Relaxed structures: P63/mmc Ti2AlC(0001) on P42/nmc HfO2(001)

5 cells of Ti2AlC(0001) on 3 of HfO2(001), with [1-100] along [110]; the film is strained by −0.9% and −4.7% in the plane and +1.6% along its normal. The learned potential PET-MAD placed the film on the substrate, for up to three pairs of terminations. DFT then relaxed up to 6 Å on each side of the interface, with the rest of the substrate held and the rest of the film rigid, and the same atoms of each slab alone.

The interface (10 Al, 10 C, 21 Hf, 42 O and 20 Ti atoms), relaxed in r2SCAN+rVV10:
103
Lattice="3.5642 3.5642 0 -7.1284 3.5642 0 0 0 44.8" pbc="T T F"
O -5.373 3.572 7.095
O -1.809 3.572 7.095
O 1.755 3.572 7.095
Hf -1.805 1.789 8.039
Hf 1.76 1.789 8.039
Hf -1.805 5.354 8.039
O -0.021 1.791 8.973
O -3.586 5.355 8.973
O -0.022 5.355 8.973
O -5.367 3.571 9.704
O -1.803 3.571 9.704
O 1.761 3.571 9.704
Hf -3.588 3.565 10.677
Hf -0.024 3.565 10.677
Hf 3.541 3.565 10.677
O -0.004 1.783 11.676
O -3.569 5.347 11.676
O -0.004 5.347 11.676
O -5.345 3.564 12.274
O -1.78 3.564 12.274
O 1.784 3.564 12.274
Hf -1.782 1.782 13.287
Hf 1.782 1.782 13.287
Hf -1.782 5.346 13.287
O -3.564 1.782 14.326
O 0 1.782 14.326
O -3.564 5.346 14.326
O -5.346 3.564 14.825
O -1.782 3.564 14.825
O 1.782 3.564 14.825
Hf 0 0 15.863
Hf -3.564 3.564 15.863
Hf 0 3.564 15.863
O -3.564 1.782 16.902
O 0 1.782 16.902
O -3.564 5.346 16.902
O -5.346 3.564 17.401
O -1.782 3.564 17.401
O 1.782 3.564 17.401
Hf -1.782 1.782 18.44
Hf 1.782 1.782 18.44
Hf -1.782 5.346 18.44
O 0.004 1.754 19.472
O -0.013 5.218 19.456
O -3.553 5.376 19.501
O -5.297 3.564 19.934
O -1.844 3.509 20.008
O 1.776 3.519 20.021
Hf -7.074 3.577 20.953
Hf -0.025 3.61 21.022
Hf -3.57 3.682 21.099
O -0.242 1.744 22.037
O -3.709 1.857 22.034
O -3.51 5.457 22.12
O -5.381 3.72 22.453
O 1.445 3.556 22.611
O -1.853 3.599 22.665
Hf -1.784 5.47 23.464
Hf -1.847 1.73 23.616
Hf 1.264 1.796 23.6
O -3.638 1.915 24.809
O -2.826 4.798 25.049
O -5.556 3.941 25.052
Ti -0.206 1.001 26.161
Ti 0.477 3.86 26.241
Ti -2.431 3.153 26.312
Ti -4.483 5.21 26.319
Ti -1.671 5.977 26.367
C -1.904 1.455 27.439
C 0.945 2.175 27.429
C -4.022 3.605 27.521
C -1.177 4.298 27.467
C -3.321 6.471 27.472
Ti -0.705 2.637 28.603
Ti 2.15 3.37 28.59
Ti -3.547 1.927 28.651
Ti -5.707 4.101 28.654
Ti -2.831 4.803 28.676
Al -0.207 1.014 30.927
Al -2.346 3.153 30.927
Al 0.506 3.866 30.927
Al -4.484 5.292 30.927
Al -1.633 6.004 30.927
Ti -3.54 1.958 33.2
Ti -0.688 2.671 33.2
Ti 2.163 3.384 33.2
Ti -5.678 4.097 33.2
Ti -2.827 4.81 33.2
C -1.881 1.477 34.372
C 0.971 2.19 34.372
C -4.019 3.616 34.372
C -1.168 4.329 34.372
C -3.307 6.467 34.372
Ti -0.223 0.999 35.552
Ti -2.362 3.137 35.552
Ti 0.49 3.85 35.552
Ti -4.5 5.276 35.552
Ti -1.649 5.988 35.552
Al -3.558 1.939 37.815
Al -0.706 2.651 37.815
Al 2.145 3.364 37.815
Al -5.696 4.077 37.815
Al -2.845 4.79 37.815

The strained slab of P63/mmc Ti2AlC(0001) alone (10 Al, 10 C and 20 Ti atoms), relaxed in r2SCAN+rVV10:
40
Lattice="3.5642 3.5642 0 -7.1284 3.5642 0 0 0 25.6" pbc="T T F"
Ti -0.156 0.689 7.02
Ti -2.295 2.827 7.02
Ti 0.556 3.541 7.02
Ti -4.434 4.966 7.02
Ti -1.582 5.679 7.02
C -1.816 1.171 8.18
C 1.035 1.884 8.18
C -3.955 3.31 8.18
C -1.103 4.022 8.18
C -3.242 6.161 8.18
Ti -0.622 2.364 9.367
Ti 2.229 3.077 9.367
Ti -5.612 3.79 9.367
Ti -2.761 4.503 9.367
Ti 0.091 5.216 9.367
Al -0.13 0.723 11.67
Al -2.269 2.862 11.67
Al 0.583 3.575 11.67
Al -4.407 5 11.67
Al -1.556 5.713 11.67
Ti -0.611 2.38 13.943
Ti 2.24 3.093 13.943
Ti -5.601 3.806 13.943
Ti -2.75 4.519 13.943
Ti 0.102 5.231 13.943
C -1.804 1.186 15.114
C 1.048 1.899 15.114
C -3.942 3.325 15.114
C -1.091 4.038 15.114
C -3.229 6.176 15.114
Ti -0.146 0.707 16.295
Ti -2.284 2.846 16.295
Ti 0.567 3.559 16.295
Ti -4.423 4.984 16.295
Ti -1.572 5.697 16.295
Al -0.629 2.36 18.558
Al 2.222 3.073 18.558
Al -5.619 3.786 18.558
Al -2.768 4.499 18.558
Al 0.084 5.212 18.558
